Relaxed structures: Fm-3m Xe(110) on P3221 SiO2(10-11)

4 cells of Xe(110) on 3 of SiO2(10-11), with [1-1-2] along [2-1-1-3]; the film is strained by −2.5% and −3.2% in the plane and +2.9% along its normal. The learned potential PET-MAD placed the film on the substrate, for up to three pairs of terminations. DFT then relaxed up to 6 Å on each side of the interface, with the rest of the substrate held and the rest of the film rigid, and the same atoms of each slab alone.

The interface (108 O, 54 Si and 36 Xe atoms), relaxed in r2SCAN+rVV10:
198
Lattice="2.437 6.8404 0 -12.185 6.8404 0 0 0 56" pbc="T T F"
O -0.618 2.595 7.603
O -7.929 9.435 7.603
O -3.055 9.435 7.603
Si -1.241 3.105 8.896
Si -8.552 9.945 8.896
Si -3.678 9.945 8.896
O -6.097 4.836 9.095
O -1.223 4.836 9.095
O -8.534 11.677 9.095
O -2.802 2.795 9.283
O -10.113 9.635 9.283
O -5.239 9.635 9.283
Si -6.719 5.871 10.058
Si -1.845 5.871 10.058
Si -9.156 12.712 10.058
O -11.034 7.322 10.154
O -6.16 7.322 10.154
O -1.286 7.322 10.154
Si -3.779 2.146 10.345
O -0.416 2.668 10.291
Si -11.091 8.986 10.345
Si -6.216 8.986 10.345
O -7.727 9.509 10.291
O -2.853 9.509 10.291
O -8.015 5.514 10.9
O -3.141 5.514 10.9
O 1.733 5.514 10.9
O -3.243 2.411 11.852
O -10.554 9.251 11.852
O -5.68 9.251 11.852
Si -8.625 5.906 12.374
Si -3.751 5.906 12.374
Si 1.123 5.906 12.374
O -5.261 5.304 12.47
O -0.387 5.304 12.47
O -8.641 7.499 12.477
O -3.767 7.499 12.477
O 1.107 7.499 12.477
O -7.698 12.145 12.47
Si -2.279 1.862 13.004
Si -9.59 8.702 13.004
Si -4.716 8.702 13.004
O -1.33 3.045 13.549
O -7.673 5.252 13.49
O -2.799 5.252 13.49
O -8.641 9.886 13.549
O -3.767 9.886 13.549
O -10.11 12.092 13.49
Si -6.179 4.657 13.675
Si -1.305 4.657 13.675
Si -8.616 11.497 13.675
O -10.51 8.105 14.185
O -5.636 8.105 14.185
O -0.762 8.105 14.185
O -5.636 5.041 15.144
O -0.762 5.041 15.144
O -8.073 11.881 15.144
Si -11.053 8.488 15.654
Si -6.179 8.488 15.654
Si -1.305 8.488 15.654
O -0.345 1.033 15.849
O -3.767 3.26 15.78
O 1.107 3.26 15.78
O -7.656 7.874 15.849
O -2.782 7.874 15.849
O -6.204 10.1 15.78
Si -4.701 4.455 16.325
Si 0.173 4.455 16.325
Si -7.138 11.295 16.325
O -10.093 7.877 16.802
O -5.219 7.877 16.802
O -0.345 7.877 16.802
O -8.641 5.65 16.87
O -3.767 5.65 16.87
O 1.107 5.65 16.87
Si -8.616 7.262 16.997
Si -3.742 7.262 16.997
Si 1.132 7.262 16.997
O -5.636 3.869 17.507
O -0.762 3.869 17.507
O -8.073 10.709 17.507
O -0.762 0.805 18.465
O -8.073 7.645 18.465
O -3.199 7.645 18.465
Si -6.179 4.253 18.975
Si -1.305 4.253 18.975
Si -8.616 11.093 18.975
O -6.204 5.864 19.102
O -1.33 5.864 19.102
O -8.641 12.705 19.102
O -2.782 3.638 19.17
O -10.093 10.478 19.17
O -5.219 10.478 19.17
Si -12.012 7.059 19.647
Si -7.138 7.059 19.647
Si -2.264 7.059 19.647
O -5.219 3.641 20.124
O -0.345 3.641 20.124
O -7.656 10.481 20.124
O -11.078 8.255 20.192
O -6.204 8.255 20.192
O -1.33 8.255 20.192
Si -3.742 3.026 20.319
Si -11.053 9.866 20.319
Si -6.179 9.866 20.319
O -8.073 6.474 20.828
O -3.199 6.474 20.828
O 1.675 6.474 20.828
O -3.199 3.41 21.787
O -10.51 10.25 21.787
O -5.636 10.25 21.787
Si -8.694 6.869 22.247
O -10.154 6.226 22.299
Si -3.748 6.859 22.3
Si 1.132 6.912 22.293
O -1.295 1.675 22.418
O -3.775 8.463 22.414
O -5.286 6.319 22.5
O -0.365 6.365 22.515
O -8.659 8.448 22.474
Si -2.228 2.88 22.975
Si -4.716 9.643 22.976
Si -9.599 9.679 22.995
O -6.19 4.027 23.422
O -1.241 4.078 23.407
O 2.09 6.257 23.439
O -8.612 10.876 23.415
O -2.815 6.206 23.453
Si -8.619 12.471 23.519
Si -6.153 5.599 23.642
Si -1.293 5.663 23.637
O -7.795 6.174 23.574
O -5.699 9.129 24.129
O -3.179 2.426 24.162
O -10.522 9.161 24.179
O -10.243 6.052 24.849
O -5.636 5.976 25.113
O -0.734 5.99 25.125
Si -8.698 5.92 25.248
O -2.828 8.808 25.555
Si -6.1 9.673 25.631
O -5.751 11.291 25.556
Si -3.78 2.579 25.67
Si -11.015 9.48 25.712
O -0.356 2.179 25.788
O 1.21 4.286 25.85
O -7.658 9.512 25.903
O -3.852 4.212 25.988
Si 0.432 5.624 26.177
O -8.164 7.038 26.165
Si -4.598 5.572 26.289
O -2.78 1.869 26.665
O 1.343 6.766 26.709
O -10.003 8.815 26.734
O -5.176 8.935 26.685
O -3.734 6.754 26.831
Si -3.634 8.443 26.979
Si -8.408 8.498 27.023
Si -1.214 1.573 27.091
O -2.907 9.015 28.197
Xe -6.162 5.227 28.322
Xe -0.954 5.16 28.356
O -7.842 8.422 28.433
O -0.741 2.022 28.469
Xe -10.336 9.982 30.426
Xe -9.141 5.9 30.604
Xe -3.141 3.256 30.837
Xe -4.182 7.506 30.982
Xe 1.577 6.916 32.105
Xe -7.217 9.377 33.061
Xe -6.01 4.416 33.586
Xe 0.259 3.461 34.53
Xe -2.256 6.9 34.617
Xe -9.642 6.653 34.775
Xe -3.501 3.455 36.944
Xe -5.938 6.875 36.944
Xe 1.373 6.875 36.944
Xe -8.375 10.296 36.944
Xe 0.154 3.455 39.17
Xe -9.594 6.875 39.17
Xe -2.283 6.875 39.17
Xe -4.72 10.296 39.17
Xe -3.501 3.455 41.397
Xe -5.938 6.875 41.397
Xe 1.373 6.875 41.397
Xe -8.375 10.296 41.397
Xe 0.141 3.467 43.66
Xe -9.607 6.888 43.66
Xe -2.296 6.888 43.66
Xe -4.734 10.308 43.66
Xe -3.516 3.466 45.928
Xe -5.953 6.886 45.928
Xe 1.358 6.886 45.928
Xe -8.39 10.306 45.928
Xe 0.145 3.468 48.24
Xe -9.603 6.888 48.24
Xe -2.292 6.888 48.24
Xe -4.729 10.308 48.24

The slab of P3221 SiO2(10-11) alone (108 O and 54 Si atoms), relaxed in r2SCAN+rVV10:
162
Lattice="2.437 6.8404 0 -12.185 6.8404 0 0 0 34.56" pbc="T T F"
O -0.618 2.595 6.836
O -7.929 9.435 6.836
O -3.055 9.435 6.836
Si -1.241 3.105 8.129
Si -8.552 9.945 8.129
Si -3.678 9.945 8.129
O -6.097 4.836 8.328
O -1.223 4.836 8.328
O -8.534 11.677 8.328
O -2.802 2.795 8.516
O -10.113 9.635 8.516
O -5.239 9.635 8.516
Si -6.719 5.871 9.291
Si -1.845 5.871 9.291
Si -9.156 12.712 9.291
O -11.034 7.322 9.387
O -6.16 7.322 9.387
O -1.286 7.322 9.387
O -0.416 2.668 9.524
O -7.727 9.509 9.524
O -2.853 9.509 9.524
Si -3.779 2.146 9.578
Si -11.091 8.986 9.578
Si -6.216 8.986 9.578
O -8.015 5.514 10.133
O -3.141 5.514 10.133
O 1.733 5.514 10.133
O -3.243 2.411 11.085
O -10.554 9.251 11.085
O -5.68 9.251 11.085
Si -8.625 5.906 11.607
Si -3.751 5.906 11.607
Si 1.123 5.906 11.607
O -5.261 5.304 11.702
O -0.387 5.304 11.702
O -8.641 7.499 11.71
O -3.767 7.499 11.71
O 1.107 7.499 11.71
O -7.698 12.145 11.702
Si -2.279 1.862 12.237
Si -9.59 8.702 12.237
Si -4.716 8.702 12.237
O -7.673 5.252 12.723
O -2.799 5.252 12.723
O -10.11 12.092 12.723
O -1.33 3.045 12.782
O -8.641 9.886 12.782
O -3.767 9.886 12.782
Si -6.179 4.657 12.909
Si -1.305 4.657 12.909
Si -8.616 11.497 12.909
O -10.51 8.105 13.418
O -5.636 8.105 13.418
O -0.762 8.105 13.418
O -5.636 5.041 14.377
O -0.762 5.041 14.377
O -8.073 11.881 14.377
Si -11.053 8.488 14.887
Si -6.179 8.488 14.887
Si -1.305 8.488 14.887
O -3.767 3.26 15.013
O 1.107 3.26 15.013
O -6.204 10.1 15.013
O -0.345 1.033 15.082
O -7.656 7.874 15.082
O -2.782 7.874 15.082
Si -4.701 4.455 15.558
Si 0.173 4.455 15.558
Si -7.138 11.295 15.558
O -10.093 7.877 16.035
O -5.219 7.877 16.035
O -0.345 7.877 16.035
O -8.641 5.65 16.103
O -3.767 5.65 16.103
O 1.107 5.65 16.103
Si -8.616 7.262 16.23
Si -3.742 7.262 16.23
Si 1.132 7.262 16.23
O -5.636 3.869 16.74
O -0.762 3.869 16.74
O -8.073 10.709 16.74
O -0.762 0.805 17.698
O -8.073 7.645 17.698
O -3.199 7.645 17.698
Si -6.179 4.253 18.208
Si -1.305 4.253 18.208
Si -8.616 11.093 18.208
O -6.204 5.864 18.335
O -1.33 5.864 18.335
O -8.641 12.705 18.335
O -2.782 3.638 18.403
O -10.093 10.478 18.403
O -5.219 10.478 18.403
Si -12.012 7.059 18.88
Si -7.138 7.059 18.88
Si -2.264 7.059 18.88
O -5.219 3.641 19.357
O -0.345 3.641 19.357
O -11.078 8.255 19.425
O -6.204 8.255 19.425
O -1.33 8.255 19.425
O -7.656 10.481 19.357
Si -3.742 3.026 19.551
Si -11.053 9.866 19.551
Si -6.179 9.866 19.551
O -8.073 6.474 20.061
O -3.199 6.474 20.061
O 1.675 6.474 20.061
O -3.199 3.41 21.02
O -10.51 10.25 21.02
O -5.636 10.25 21.02
O -10.206 6.34 21.529
Si -8.722 6.932 21.452
Si -3.779 6.869 21.505
Si 1.083 6.884 21.51
O -1.395 1.635 21.646
O -3.765 8.47 21.59
O -5.324 6.343 21.663
O -0.424 6.313 21.679
O -8.629 8.501 21.666
Si -4.697 9.641 22.186
Si -2.303 2.837 22.26
Si -9.588 9.708 22.252
O -6.208 4.054 22.647
O -8.557 10.919 22.57
O -1.29 4.043 22.665
O -2.888 6.168 22.694
O 2.004 6.166 22.674
Si -8.638 12.501 22.725
Si -6.217 5.634 22.788
Si -1.345 5.625 22.803
O -7.829 6.207 22.775
O -5.665 9.082 23.333
O -3.242 2.452 23.465
O -10.428 9.214 23.469
O -10.278 6.087 24.074
O -5.61 6.058 24.24
O -0.362 1.627 24.305
O -0.73 6.016 24.282
O -2.934 8.609 24.344
Si -8.737 5.928 24.485
O -5.811 11.277 24.693
Si -6.165 9.678 24.78
Si -3.977 2.512 25.013
O 1.068 4.142 25.04
Si -11.208 9.263 25.023
O -7.707 9.432 24.981
O -3.848 4.233 25.124
Si 0.56 5.586 25.115
Si -4.382 5.675 25.164
O -8.082 6.947 25.441
Si -1.162 1.5 25.729
O -2.713 1.845 25.796
Si -3.679 8.478 25.804
O -10.004 8.586 25.844
O -5.183 9.015 25.873
O 1.246 6.666 26.008
O -3.789 6.807 26.058
Si -8.42 8.466 26.186
O -0.116 2.432 26.482
O -2.521 9.288 26.534
O -7.816 8.62 27.569

The strained slab of Fm-3m Xe(110) alone (36 Xe atoms), relaxed in r2SCAN+rVV10:
36
Lattice="2.437 6.8404 0 -12.185 6.8404 0 0 0 32" pbc="T T F"
Xe -2.889 2.362 6.928
Xe -5.344 5.765 6.94
Xe 2.005 5.798 6.945
Xe -7.762 9.206 6.925
Xe -1.679 5.781 9.25
Xe 0.771 2.375 9.262
Xe -8.978 5.787 9.273
Xe -4.112 9.198 9.26
Xe -2.889 2.358 11.506
Xe -5.323 5.78 11.508
Xe 1.992 5.786 11.501
Xe -7.756 9.205 11.51
Xe 0.774 2.36 13.779
Xe -8.974 5.78 13.779
Xe -1.663 5.78 13.779
Xe -4.1 9.2 13.779
Xe -2.881 2.36 16.006
Xe -5.318 5.78 16.006
Xe 1.993 5.78 16.006
Xe -7.755 9.2 16.006
Xe 0.774 2.36 18.232
Xe -8.974 5.78 18.232
Xe -1.663 5.78 18.232
Xe -4.1 9.2 18.232
Xe -2.895 2.372 20.495
Xe -5.332 5.793 20.495
Xe 1.979 5.793 20.495
Xe -7.769 9.213 20.495
Xe 0.759 2.371 22.764
Xe -8.989 5.791 22.764
Xe -1.678 5.791 22.764
Xe -4.115 9.211 22.764
Xe -2.89 2.372 25.075
Xe -5.327 5.793 25.075
Xe 1.984 5.793 25.075
Xe -7.764 9.213 25.075

The interface (108 O, 54 Si and 36 Xe atoms), relaxed in r2SCAN+rVV10:
198
Lattice="2.437 6.8404 0 -12.185 6.8404 0 0 0 53.76" pbc="T T F"
O -8.968 6.982 7.017
O -4.094 6.982 7.017
O 0.78 6.982 7.017
O -6.568 5.485 7.164
O -1.694 5.485 7.164
O -9.005 12.325 7.164
Si -7.606 6.693 7.628
Si -2.732 6.693 7.628
Si 2.142 6.693 7.628
O -3.172 3.316 7.749
O -10.483 10.157 7.749
O -5.609 10.157 7.749
Si -6.869 4.304 8.207
Si -1.995 4.304 8.207
Si -9.306 11.144 8.207
O -11.675 7.887 8.362
O -6.801 7.887 8.362
O -1.927 7.887 8.362
Si -4.204 2.579 8.755
Si 0.67 2.579 8.755
O -5.615 3.442 8.771
O -0.741 3.442 8.771
Si -6.641 9.419 8.755
O -8.052 10.282 8.771
O -7.765 5.482 9.206
O -2.891 5.482 9.206
O -10.202 12.323 9.206
O -3.419 2.608 10.204
O -10.73 9.449 10.204
O -5.856 9.449 10.204
Si -8.576 5.924 10.596
Si -3.702 5.924 10.596
Si 1.172 5.924 10.596
O -8.772 7.538 10.575
O -3.898 7.538 10.575
O 0.976 7.538 10.575
O -5.158 5.261 10.797
O -0.284 5.261 10.797
O -7.595 12.101 10.797
Si -2.355 1.904 11.214
Si -9.666 8.745 11.214
Si -4.792 8.745 11.214
O -1.33 3.045 11.793
O -7.618 5.372 11.772
O -2.744 5.372 11.772
O -8.641 9.886 11.793
O -3.767 9.886 11.793
O -10.055 12.213 11.772
Si -6.179 4.657 11.92
Si -1.305 4.657 11.92
Si -8.616 11.497 11.92
O -10.51 8.105 12.43
O -5.636 8.105 12.43
O -0.762 8.105 12.43
O -5.636 5.041 13.388
O -0.762 5.041 13.388
O -8.073 11.881 13.388
Si -11.053 8.488 13.898
Si -6.179 8.488 13.898
Si -1.305 8.488 13.898
O -3.767 3.26 14.025
O 1.107 3.26 14.025
O -6.204 10.1 14.025
O -0.345 1.033 14.093
O -7.656 7.874 14.093
O -2.782 7.874 14.093
Si -4.701 4.455 14.57
Si 0.173 4.455 14.57
Si -7.138 11.295 14.57
O -10.093 7.877 15.046
O -5.219 7.877 15.046
O -0.345 7.877 15.046
O -8.641 5.65 15.115
O -3.767 5.65 15.115
O 1.107 5.65 15.115
Si -8.616 7.262 15.241
Si -3.742 7.262 15.241
Si 1.132 7.262 15.241
O -5.636 3.869 15.751
O -0.762 3.869 15.751
O -8.073 10.709 15.751
O -0.762 0.805 16.71
O -8.073 7.645 16.71
O -3.199 7.645 16.71
Si -6.179 4.253 17.22
Si -1.305 4.253 17.22
Si -8.616 11.093 17.22
O -6.204 5.864 17.346
O -1.33 5.864 17.346
O -8.641 12.705 17.346
O -2.782 3.638 17.415
O -10.093 10.478 17.415
O -5.219 10.478 17.415
Si -12.012 7.059 17.891
Si -7.138 7.059 17.891
Si -2.264 7.059 17.891
O -5.219 3.641 18.368
O -0.345 3.641 18.368
O -11.078 8.255 18.436
O -6.204 8.255 18.436
O -1.33 8.255 18.436
O -7.656 10.481 18.368
Si -3.742 3.026 18.563
Si -11.053 9.866 18.563
Si -6.179 9.866 18.563
O -8.073 6.474 19.073
O -3.199 6.474 19.073
O 1.675 6.474 19.073
O -3.199 3.41 20.031
O -10.51 10.25 20.031
O -5.636 10.25 20.031
Si -3.811 6.712 20.544
O -10.002 5.788 20.637
O -5.145 5.792 20.559
Si -8.646 6.684 20.557
Si 1.149 6.73 20.572
O -1.546 1.467 20.816
O -0.223 5.885 20.763
O -4.108 8.275 20.835
O -9.002 8.237 20.879
Si -2.512 2.68 21.297
Si -9.871 9.523 21.335
Si -4.953 9.57 21.346
O -7.55 6.178 21.62
O -2.7 6.191 21.628
O -9.944 13.047 21.651
Si -6.099 5.483 21.843
Si -8.557 12.246 21.849
Si -1.311 5.433 21.857
O -1.563 3.836 21.973
O -6.408 3.879 21.977
O -8.882 10.659 21.976
O -3.649 2.051 22.244
O -11.074 9.014 22.314
O -6.133 9.08 22.356
O -5.308 6.234 23.024
O -10.14 5.895 23.192
O -0.586 5.814 23.341
O -3.381 8.184 23.633
Si -1.967 8.992 23.718
O -0.919 1.003 23.831
Si 0.448 1.952 23.797
O -8.154 7.883 23.771
Si -6.787 8.816 23.839
O -4.37 3.689 24.131
Si -4.526 7.118 24.178
Si -9.421 7.046 24.302
O 0.17 3.395 24.417
Si 0.206 7.096 24.412
O -7.074 10.262 24.463
O -10.619 8.045 24.672
O -0.97 8.119 24.682
Si -0.61 4.725 24.797
O -5.715 8.056 24.762
Si -7.91 11.578 24.827
O -9.422 11.569 24.993
O -2.071 4.379 25.201
O -3.909 6.086 25.193
O -9.273 5.87 25.4
Si -3.744 4.464 25.507
O 0.244 5.916 25.521
O -4.256 3.882 26.813
Xe -8.428 8.704 27.598
Xe -9.838 12.461 28.542
Xe -2.429 2.061 28.606
Xe -5.325 6.297 28.776
Xe -1.595 5.702 30.82
Xe -8.847 5.784 30.9
Xe -11.201 9.222 30.899
Xe -3.762 9.437 30.858
Xe -10.058 12.67 33.049
Xe -2.735 2.358 33.127
Xe -5.132 5.904 33.135
Xe -7.61 9.232 33.079
Xe -8.833 5.837 35.293
Xe -1.522 5.837 35.293
Xe -11.27 9.257 35.293
Xe -3.959 9.257 35.293
Xe -2.741 2.416 37.52
Xe -5.178 5.837 37.52
Xe -7.615 9.257 37.52
Xe -10.052 12.677 37.52
Xe -8.833 5.837 39.746
Xe -1.522 5.837 39.746
Xe -11.27 9.257 39.746
Xe -3.959 9.257 39.746
Xe -2.755 2.429 42.009
Xe -5.192 5.849 42.009
Xe -7.629 9.269 42.009
Xe -10.066 12.689 42.009
Xe -8.848 5.847 44.278
Xe -1.537 5.847 44.278
Xe -11.285 9.268 44.278
Xe -3.974 9.268 44.278
Xe -2.75 2.429 46.589
Xe -5.187 5.849 46.589
Xe -7.624 9.269 46.589
Xe -10.061 12.689 46.589
